Relaxed structures: AgIn3As2Se2

In AgIn3As2Se2, every In atom was replaced by Al, Ga or Tl. Each began in the structure of AgIn3As2Se2, and the atoms and the lattice relaxed within its symmetry.

AgIn3As2Se2 (P-4m2), relaxed in r2SCAN+D3(BJ)-ATM:
{"group": "P-4m2", "cell": {"a": 4.272, "c": 12.258}, "sites": [["Ag", "1a", 0, 0, 0], ["As", "2g", 0, 0.5, 0.3751], ["In", "1d", 0, 0, 0.5], ["In", "2f", 0.5, 0.5, 0.251], ["Se", "2g", 0, 0.5, 0.8736]]}

AgAl3As2Se2 (P-4m2), relaxed in r2SCAN+D3(BJ)-ATM:
{"group": "P-4m2", "cell": {"a": 3.975, "c": 11.907}, "sites": [["Ag", "1a", 0, 0, 0], ["Al", "1d", 0, 0, 0.5], ["Al", "2f", 0.5, 0.5, 0.2619], ["As", "2g", 0, 0.5, 0.3805], ["Se", "2g", 0, 0.5, 0.854]]}

AgGa3As2Se2 (P-4m2), relaxed in r2SCAN+D3(BJ)-ATM:
{"group": "P-4m2", "cell": {"a": 3.978, "c": 11.916}, "sites": [["Ag", "1a", 0, 0, 0], ["As", "2g", 0, 0.5, 0.3813], ["Ga", "1d", 0, 0, 0.5], ["Ga", "2f", 0.5, 0.5, 0.2636], ["Se", "2g", 0, 0.5, 0.8553]]}

AgTl3As2Se2 (P-4m2), relaxed in PBEsol:
{"group": "P-4m2", "cell": {"a": 4.4, "c": 12.14}, "sites": [["Ag", "1a", 0, 0, 0], ["As", "2g", 0, 0.5, 0.3719], ["Se", "2g", 0, 0.5, 0.8872], ["Tl", "1d", 0, 0, 0.5], ["Tl", "2f", 0.5, 0.5, 0.2445]]}

AgTl3As2Se2 (P-4m2), relaxed in r2SCAN+D3(BJ)-ATM:
{"group": "P-4m2", "cell": {"a": 4.394, "c": 12.286}, "sites": [["Ag", "1a", 0, 0, 0], ["As", "2g", 0, 0.5, 0.3728], ["Se", "2g", 0, 0.5, 0.8829], ["Tl", "1d", 0, 0, 0.5], ["Tl", "2f", 0.5, 0.5, 0.2466]]}

AgTl3As2Se2 (P-4m2), held on the lattice of AgIn3As2Se2, relaxed in r2SCAN:
{"group": "P-4m2", "cell": {"a": 4.289, "c": 12.314}, "sites": [["Ag", "1a", 0, 0, 0], ["As", "2g", 0, 0.5, 0.373], ["Se", "2g", 0, 0.5, 0.8826], ["Tl", "1d", 0, 0, 0.5], ["Tl", "2f", 0.5, 0.5, 0.2469]]}

AgTl3As2Se2 (P-4m2), held on the lattice of AgIn3As2Se2, relaxed in PBEsol:
{"group": "P-4m2", "cell": {"a": 4.277, "c": 12.148}, "sites": [["Ag", "1a", 0, 0, 0], ["As", "2g", 0, 0.5, 0.3722], ["Se", "2g", 0, 0.5, 0.8865], ["Tl", "1d", 0, 0, 0.5], ["Tl", "2f", 0.5, 0.5, 0.2449]]}

AgTl3As2Se2 (P-4m2), held on the lattice of AgIn3As2Se2, relaxed in r2SCAN+D3(BJ)-ATM:
{"group": "P-4m2", "cell": {"a": 4.272, "c": 12.258}, "sites": [["Ag", "1a", 0, 0, 0], ["As", "2g", 0, 0.5, 0.3729], ["Se", "2g", 0, 0.5, 0.8828], ["Tl", "1d", 0, 0, 0.5], ["Tl", "2f", 0.5, 0.5, 0.2468]]}
